Relaxed structures from a DFT study of benzene adsorbed on bare α-Al2O3(0001)

They can include metastable forms and reference structures, such as a clean host or a free molecule. Learned potentials proposed many of the starting structures, and made any amorphous part.

A slab (Al56C6H6O84), relaxed in r2SCAN+rVV10 with the first 35 atoms held:
152
Lattice="12.5758 0 0 -6.2879 10.891 0 0 0 28" pbc="T T F"
Al 0.001 0 5
Al 8.085 1.556 5
Al 3.594 3.112 5
Al -0.897 4.668 5
Al 7.187 6.224 5
Al 2.696 7.78 5
Al -1.796 9.335 5
O 11.002 0.59 5.137
O 1.299 1.069 5.137
O 3.871 1.453 5.137
O 6.511 2.146 5.137
O 9.383 2.625 5.137
O -0.621 3.009 5.137
O 2.019 3.702 5.137
O 4.892 4.181 5.137
O 7.464 4.565 5.137
O -2.472 5.258 5.137
O 0.401 5.737 5.137
O 2.972 6.121 5.137
O 5.612 6.814 5.137
O -4.091 7.293 5.137
O -1.519 7.677 5.137
O 1.121 8.369 5.137
O 3.994 8.848 5.137
O 6.565 9.233 5.137
O -3.37 9.925 5.137
O -0.498 10.404 5.137
O 2.074 10.789 5.137
Al 5.391 1.038 6.002
Al 0.899 2.594 6.002
Al 8.984 4.149 6.002
Al 4.492 5.705 6.002
Al 0.001 7.261 6.002
Al -4.49 8.817 6.002
Al 3.594 10.373 6.002
Al 2.695 0.521 6.284
Al 10.782 2.075 6.284
Al 6.288 3.631 6.284
Al 1.796 5.185 6.284
Al -2.694 6.742 6.284
Al 5.391 8.299 6.284
Al 0.899 9.854 6.284
O 4.277 0.061 7.283
O 6.792 0.561 7.283
O 9.592 0.935 7.284
O -0.216 1.617 7.278
O 2.302 2.115 7.278
O 5.102 2.491 7.283
O 7.868 3.173 7.284
O 10.379 3.674 7.277
O 0.612 4.048 7.278
O 3.384 4.734 7.277
O 5.896 5.229 7.283
O 8.694 5.602 7.282
O -1.114 6.285 7.282
O 1.404 6.786 7.283
O 4.205 7.159 7.284
O 6.971 7.84 7.283
O -3.088 8.339 7.284
O -0.287 8.713 7.284
O 2.48 9.398 7.283
O 4.997 9.896 7.283
O -4.777 10.263 7.277
Al 0.007 0.003 8.175
Al 8.084 1.557 8.18
Al 3.588 3.115 8.175
Al -0.897 4.661 8.174
Al 7.188 6.224 8.179
Al 2.697 7.78 8.179
Al -1.797 9.335 8.18
Al 5.386 1.039 8.58
Al 0.899 2.593 8.608
Al 8.984 4.149 8.576
Al 4.493 5.704 8.577
Al 0 7.258 8.578
Al -4.491 8.818 8.581
Al 3.598 10.376 8.579
O 8.378 0.104 9.484
O 11.173 0.477 9.481
O 1.115 0.956 9.456
O 3.884 1.659 9.481
O 6.679 2.029 9.483
O 9.197 2.537 9.487
O -0.627 3.225 9.452
O 2.21 3.597 9.453
O 4.71 4.096 9.485
O 7.481 4.769 9.485
O -2.308 5.142 9.484
O 0.215 5.648 9.479
O 2.99 6.325 9.486
O 5.782 6.697 9.485
O 8.299 7.201 9.481
O -1.504 7.881 9.483
O 1.291 8.252 9.483
O 3.808 8.761 9.483
O 6.582 9.435 9.484
O -3.201 9.81 9.486
O -0.684 10.315 9.483
Al 2.679 0.535 10.48
Al 10.804 2.08 10.478
Al 6.282 3.628 10.48
Al 1.791 5.165 10.476
Al -2.691 6.739 10.479
Al 5.394 8.307 10.479
Al 0.898 9.854 10.48
Al 0.011 0.023 10.757
Al 8.091 1.555 10.763
Al 3.569 3.107 10.756
Al -0.884 4.651 10.755
Al 7.188 6.226 10.762
Al 2.694 7.775 10.762
Al -1.801 9.34 10.762
O 6.967 0.447 11.623
O 9.614 1.144 11.629
O -0.374 1.547 11.603
O 2.442 2.011 11.604
O 5.099 2.699 11.626
O 7.679 3.076 11.624
O -2.015 3.557 11.627
O 0.63 4.225 11.592
O 3.191 4.633 11.629
O 6.071 5.113 11.623
O 8.707 5.812 11.625
O -1.296 6.179 11.623
O 1.577 6.663 11.627
O 4.217 7.37 11.624
O 6.786 7.748 11.625
O -2.914 8.225 11.626
O -0.278 8.919 11.623
O 2.295 9.302 11.623
O 5.178 9.793 11.623
O -4.769 10.482 11.638
O -2.203 10.864 11.627
Al 5.389 1.04 11.718
Al 8.982 4.148 11.682
Al 4.493 5.706 11.684
Al 0 7.256 11.709
Al -4.491 8.819 11.723
Al 3.597 10.372 11.713
Al 0.898 2.604 12.052
H 1.217 1.389 14.202
H -1.167 2.094 14.295
C 0.961 2.441 14.324
H 3.013 3.101 14.319
C -0.384 2.828 14.435
C 1.98 3.399 14.446
C -0.698 4.159 14.666
H -1.734 4.469 14.726
C 1.651 4.727 14.674
H 2.429 5.477 14.735
C 0.317 5.1 14.792
H 0.063 6.14 14.965

A slab (Al56C6H6O84), relaxed in r2SCAN+rVV10 with the first 35 atoms held:
152
Lattice="12.5758 0 0 -6.2879 10.891 0 0 0 28" pbc="T T F"
Al 0.001 0 5
Al 8.085 1.556 5
Al 3.594 3.112 5
Al -0.897 4.668 5
Al 7.187 6.224 5
Al 2.696 7.78 5
Al -1.796 9.335 5
O 11.002 0.59 5.137
O 1.299 1.069 5.137
O 3.871 1.453 5.137
O 6.511 2.146 5.137
O 9.383 2.625 5.137
O -0.621 3.009 5.137
O 2.019 3.702 5.137
O 4.892 4.181 5.137
O 7.464 4.565 5.137
O -2.472 5.258 5.137
O 0.401 5.737 5.137
O 2.972 6.121 5.137
O 5.612 6.814 5.137
O -4.091 7.293 5.137
O -1.519 7.677 5.137
O 1.121 8.369 5.137
O 3.994 8.848 5.137
O 6.565 9.233 5.137
O -3.37 9.925 5.137
O -0.498 10.404 5.137
O 2.074 10.789 5.137
Al 5.391 1.038 6.002
Al 0.899 2.594 6.002
Al 8.984 4.149 6.002
Al 4.492 5.705 6.002
Al 0.001 7.261 6.002
Al -4.49 8.817 6.002
Al 3.594 10.373 6.002
Al 2.695 0.521 6.284
Al 10.782 2.075 6.284
Al 6.288 3.631 6.284
Al 1.797 5.185 6.284
Al -2.694 6.742 6.284
Al 5.391 8.299 6.284
Al 0.899 9.854 6.284
O 4.277 0.06 7.284
O 6.792 0.561 7.283
O 9.592 0.934 7.283
O -0.217 1.618 7.278
O 2.302 2.116 7.278
O 5.102 2.491 7.283
O 7.868 3.174 7.284
O 10.379 3.675 7.277
O 0.612 4.048 7.278
O 3.383 4.734 7.277
O 5.896 5.229 7.283
O 8.694 5.603 7.283
O -1.113 6.285 7.283
O 1.403 6.786 7.283
O 4.205 7.159 7.284
O 6.972 7.84 7.282
O -3.087 8.339 7.284
O -0.287 8.713 7.284
O 2.48 9.397 7.284
O 4.997 9.896 7.283
O -4.777 10.263 7.277
Al 0.007 0.004 8.174
Al 8.084 1.557 8.179
Al 3.588 3.116 8.175
Al -0.898 4.661 8.175
Al 7.186 6.225 8.179
Al 2.697 7.779 8.18
Al -1.795 9.334 8.18
Al 5.386 1.04 8.579
Al 0.899 2.594 8.607
Al 8.984 4.151 8.577
Al 4.492 5.705 8.581
Al 0.002 7.257 8.579
Al -4.491 8.818 8.576
Al 3.597 10.374 8.578
O 8.378 0.104 9.483
O 11.171 0.474 9.479
O 1.114 0.957 9.453
O 3.883 1.659 9.481
O 6.679 2.03 9.482
O 9.197 2.538 9.485
O -0.626 3.227 9.453
O 2.209 3.599 9.455
O 4.709 4.094 9.484
O 7.479 4.771 9.485
O -2.307 5.144 9.484
O 0.216 5.646 9.481
O 2.988 6.326 9.486
O 5.784 6.699 9.481
O 8.3 7.206 9.485
O -1.502 7.882 9.483
O 1.292 8.253 9.483
O 3.809 8.76 9.483
O 6.583 9.433 9.485
O -3.202 9.809 9.487
O -0.685 10.316 9.484
Al 2.679 0.538 10.477
Al 10.801 2.082 10.476
Al 6.279 3.63 10.479
Al 1.792 5.165 10.48
Al -2.688 6.738 10.48
Al 5.392 8.303 10.479
Al 0.9 9.854 10.479
Al 0.008 0.022 10.755
Al 8.09 1.558 10.762
Al 3.57 3.109 10.757
Al -0.88 4.65 10.756
Al 7.185 6.224 10.762
Al 2.694 7.774 10.762
Al -1.798 9.342 10.763
O 6.967 0.449 11.623
O 9.611 1.147 11.626
O -0.381 1.548 11.592
O 2.442 2.013 11.603
O 5.1 2.7 11.623
O 7.679 3.079 11.624
O -2.014 3.56 11.627
O 0.633 4.221 11.603
O 3.19 4.632 11.637
O 6.067 5.115 11.625
O 8.706 5.813 11.624
O -1.292 6.178 11.625
O 1.576 6.663 11.627
O 4.216 7.367 11.626
O 6.783 7.747 11.626
O -2.909 8.224 11.624
O -0.276 8.922 11.623
O 2.297 9.303 11.623
O 5.179 9.792 11.624
O -4.768 10.48 11.629
O -2.204 10.865 11.629
Al 5.389 1.041 11.716
Al 8.982 4.151 11.687
Al 4.49 5.704 11.722
Al 0 7.26 11.714
Al -4.489 8.816 11.68
Al 3.598 10.376 11.708
Al 0.892 2.588 12.052
H 2.192 0.836 14.247
H 1.94 3.309 14.194
C 1.066 2.672 14.323
C 1.218 1.28 14.412
H -0.32 4.323 14.366
C -0.204 3.252 14.473
C 0.107 0.482 14.648
C -1.305 2.442 14.707
H 6.499 10.296 14.684
C 11.431 1.065 14.801
H 10.285 2.88 14.798
H 10.563 0.438 14.978

A slab (Al56C6H6O84), relaxed in r2SCAN+rVV10 with the first 35 atoms held:
152
Lattice="12.5758 0 0 -6.2879 10.891 0 0 0 28" pbc="T T F"
Al 0.001 0 5
Al 8.085 1.556 5
Al 3.594 3.112 5
Al -0.897 4.668 5
Al 7.187 6.224 5
Al 2.696 7.78 5
Al -1.796 9.335 5
O 11.002 0.59 5.137
O 1.299 1.069 5.137
O 3.871 1.453 5.137
O 6.511 2.146 5.137
O 9.383 2.625 5.137
O -0.621 3.009 5.137
O 2.019 3.702 5.137
O 4.892 4.181 5.137
O 7.464 4.565 5.137
O -2.472 5.258 5.137
O 0.401 5.737 5.137
O 2.972 6.121 5.137
O 5.612 6.814 5.137
O -4.091 7.293 5.137
O -1.519 7.677 5.137
O 1.121 8.369 5.137
O 3.994 8.848 5.137
O 6.565 9.233 5.137
O -3.37 9.925 5.137
O -0.498 10.404 5.137
O 2.074 10.789 5.137
Al 5.391 1.038 6.002
Al 0.899 2.594 6.002
Al 8.984 4.149 6.002
Al 4.492 5.705 6.002
Al 0.001 7.261 6.002
Al -4.49 8.817 6.002
Al 3.594 10.373 6.002
Al 2.695 0.519 6.284
Al 10.779 2.073 6.284
Al 6.289 3.631 6.284
Al 1.798 5.187 6.284
Al -2.694 6.742 6.284
Al 5.389 8.3 6.285
Al 0.901 9.854 6.284
O 4.275 0.062 7.284
O 6.786 0.563 7.277
O 9.595 0.936 7.278
O -0.209 1.622 7.277
O 2.303 2.118 7.283
O 5.101 2.49 7.282
O 7.869 3.173 7.283
O 10.387 3.674 7.283
O 0.612 4.048 7.284
O 3.378 4.728 7.283
O 5.895 5.227 7.284
O 8.695 5.601 7.284
O -1.113 6.286 7.284
O 1.403 6.785 7.283
O 4.206 7.151 7.277
O 6.972 7.84 7.283
O -3.089 8.34 7.284
O -0.289 8.714 7.284
O 2.478 9.397 7.278
O 4.997 9.894 7.278
O -4.779 10.27 7.283
Al 12.571 0.004 8.175
Al 8.086 1.549 8.174
Al 3.595 3.113 8.179
Al -0.896 4.669 8.179
Al 7.186 6.223 8.18
Al 2.702 7.782 8.175
Al -1.797 9.336 8.18
Al 5.391 1.037 8.576
Al 0.899 2.593 8.577
Al 8.983 4.146 8.578
Al 4.492 5.706 8.581
Al 0.004 7.264 8.579
Al -4.495 8.818 8.58
Al 3.594 10.372 8.607
O 8.356 0.114 9.452
O 11.193 0.485 9.453
O 1.117 0.984 9.485
O 3.888 1.657 9.485
O 6.675 2.03 9.485
O 9.198 2.536 9.479
O -0.603 3.214 9.486
O 2.189 3.586 9.485
O 4.706 4.09 9.481
O 7.479 4.77 9.483
O -2.302 5.141 9.483
O 0.215 5.649 9.483
O 2.988 6.324 9.484
O 5.782 6.698 9.486
O 8.299 7.203 9.483
O -1.503 7.883 9.484
O 1.292 8.256 9.481
O 3.809 8.736 9.456
O 6.578 9.438 9.482
O -3.202 9.808 9.483
O -0.683 10.317 9.487
Al 2.688 0.516 10.48
Al 10.774 2.053 10.476
Al 6.292 3.627 10.479
Al 1.801 5.195 10.479
Al -2.695 6.742 10.48
Al 5.374 8.314 10.48
Al 0.923 9.859 10.477
Al 8.099 1.539 10.755
Al 3.595 3.114 10.762
Al -0.899 4.663 10.762
Al 7.182 6.228 10.762
Al 2.705 7.802 10.757
Al -1.79 9.335 10.763
Al 6.264 10.886 10.757
O 6.968 0.446 11.628
O 9.614 1.114 11.592
O -0.401 1.521 11.628
O 2.478 2.002 11.624
O 5.114 2.7 11.626
O 7.687 3.068 11.623
O -2.015 3.551 11.627
O 0.624 4.258 11.624
O 3.193 4.636 11.625
O 6.069 5.113 11.626
O 8.705 5.807 11.623
O -1.298 6.19 11.623
O 1.585 6.682 11.623
O 4.213 7.37 11.637
O 6.779 7.752 11.627
O -2.914 8.226 11.623
O -0.267 8.924 11.629
O 2.32 9.327 11.602
O 5.136 9.79 11.605
O -4.782 10.478 11.626
O -2.202 10.856 11.624
Al 5.388 1.037 11.68
Al 0.9 2.594 11.686
Al 8.983 4.144 11.71
Al 4.492 5.707 11.723
Al 0.004 7.26 11.714
Al -4.492 8.819 11.716
Al 3.592 10.383 12.052
H 3.769 9.138 14.2
H 1.447 10.026 14.26
C 3.594 10.205 14.323
C 2.283 10.696 14.417
H 5.692 10.702 14.35
C 10.971 0.189 14.463
C 8.358 1.156 14.65
H 7.35 1.547 14.694
C 10.744 1.538 14.692
C 9.442 2.014 14.793
H -0.998 2.224 14.77
H 9.269 3.071 14.968
